Relaxed surfaces of CaLiSb (Pnma)

Miller indices refer to the conventional cell with roughly a = 7.6 Å, b = 4.6 Å, c = 8.3 Å. A slab's termination, or an adsorbate's site, needn't be the most stable one. Unless it was free, the lattice is the bulk crystal's, which may come from another functional.

A (210) slab (16 Ca, 16 Li and 16 Sb atoms), relaxed in r2SCAN:
48
Lattice="8.3182 0 0 0 12.0133 0 0 0 25.5628" pbc="T T F"
Sb 5.123 0.372 7.542
Sb 7.354 6.378 7.542
Ca 6.712 3.235 7.753
Ca 5.765 9.242 7.753
Li 4.799 5.981 8.286
Li 7.678 11.988 8.286
Li 3.527 2.323 8.523
Li 0.632 8.329 8.523
Ca 1.532 5.226 9.099
Ca 2.627 11.232 9.099
Sb 0.886 2.034 9.198
Sb 3.273 8.041 9.198
Sb 4.903 3.982 10.365
Sb 7.574 9.988 10.365
Ca 5.84 0.837 10.637
Ca 6.637 6.843 10.637
Li 7.711 3.404 11.13
Li 4.766 9.41 11.13
Li 0.621 0.166 11.426
Li 3.538 6.173 11.426
Ca 2.464 2.724 12.002
Ca 1.695 8.73 12.002
Sb 0.816 5.573 12.2
Sb 3.343 11.58 12.2
Sb 7.502 1.564 13.363
Sb 4.975 7.57 13.363
Ca 5.854 4.413 13.561
Ca 6.623 10.42 13.561
Li 4.78 0.964 14.137
Li 7.697 6.97 14.137
Li 0.607 3.733 14.433
Li 3.552 9.74 14.433
Ca 1.681 0.294 14.926
Ca 2.478 6.3 14.926
Sb 3.415 3.155 15.198
Sb 0.744 9.162 15.198
Sb 7.432 5.103 16.365
Sb 5.045 11.109 16.365
Ca 6.786 1.911 16.464
Ca 5.691 7.918 16.464
Li 4.791 4.814 17.039
Li 7.686 10.821 17.039
Li 3.519 1.156 17.277
Li 0.64 7.162 17.277
Ca 1.606 3.902 17.81
Ca 2.553 9.908 17.81
Sb 0.964 0.758 18.021
Sb 3.195 6.765 18.021

A (100) slab (8 Ca, 8 Li and 8 Sb atoms), relaxed in r2SCAN:
24
Lattice="4.6297 0 0 0 8.3182 0 0 0 30.1694" pbc="T T F"
Ca 1.157 1.597 7.861
Li 1.157 4.948 8.624
Sb 3.472 3.256 9.017
Sb 1.157 7.507 9.586
Li 3.472 0.535 10.148
Ca 3.472 5.831 11.079
Ca 1.157 2.399 11.387
Li 1.157 7.691 12.451
Sb 3.472 0.851 13.076
Sb 1.157 4.957 13.268
Li 3.472 3.559 13.933
Ca 3.472 6.615 14.97
Ca 1.157 1.704 15.199
Li 1.157 4.759 16.236
Sb 3.472 3.361 16.901
Sb 1.157 7.467 17.094
Li 3.472 0.627 17.718
Ca 3.472 5.92 18.782
Ca 1.157 2.487 19.09
Li 1.157 7.783 20.021
Sb 3.472 0.811 20.583
Sb 1.157 5.062 21.152
Li 3.472 3.37 21.546
Ca 3.472 6.722 22.308

A (001) slab (8 Ca, 8 Li and 8 Sb atoms), relaxed in r2SCAN:
24
Lattice="4.6297 0 0 0 7.654 0 0 0 32.8476" pbc="T T F"
Li 3.472 6.095 7.558
Sb 1.157 5.858 8.931
Ca 3.472 3.874 10.008
Ca 3.472 7.587 10.576
Sb 1.157 2.081 11.443
Li 1.157 5.053 11.693
Li 3.472 2.634 12.909
Sb 3.472 5.609 13.09
Ca 1.157 0.098 13.952
Ca 1.157 3.899 14.725
Sb 3.472 1.771 15.616
Li 3.472 6.498 15.817
Li 1.157 1.156 17.03
Sb 1.157 5.883 17.232
Ca 3.472 3.755 18.123
Ca 3.472 7.556 18.896
Sb 1.157 2.045 19.758
Li 1.157 5.02 19.939
Li 3.472 2.601 21.154
Sb 3.472 5.573 21.405
Ca 1.157 0.067 22.272
Ca 1.157 3.78 22.84
Sb 3.472 1.796 23.917
Li 1.157 1.559 25.29

A (102) slab (12 Ca, 12 Li and 12 Sb atoms), relaxed in r2SCAN:
36
Lattice="4.6297 0 0 0 17.422 0 0 0 25.9324" pbc="T T F"
Li 1.157 17.225 7.626
Ca 3.472 2.692 8.174
Li 3.472 10.148 8.244
Sb 3.472 17.144 8.929
Ca 3.472 6.628 9.117
Sb 1.157 8.693 9.112
Sb 1.157 4.164 9.432
Sb 3.472 12.61 9.547
Ca 1.157 14.647 9.7
Li 1.157 11.349 9.933
Ca 1.157 1.173 10.9
Li 3.472 4.111 11.158
Li 1.157 6.876 11.218
Ca 3.472 9.566 11.375
Li 3.472 16.601 11.833
Sb 3.472 6.533 12.597
Ca 3.472 13.094 12.556
Sb 1.157 15.494 12.876
Sb 3.472 1.928 13.056
Sb 1.157 10.889 13.335
Ca 1.157 4.328 13.376
Li 1.157 0.821 14.099
Ca 1.157 7.856 14.557
Li 3.472 10.546 14.714
Li 1.157 13.311 14.774
Ca 3.472 16.249 15.032
Li 3.472 6.073 16
Ca 3.472 2.775 16.233
Sb 1.157 4.812 16.386
Sb 3.472 13.258 16.501
Sb 3.472 8.729 16.82
Ca 1.157 10.794 16.815
Sb 1.157 0.278 17.003
Li 1.157 7.273 17.688
Ca 1.157 14.73 17.758
Li 3.472 0.197 18.306
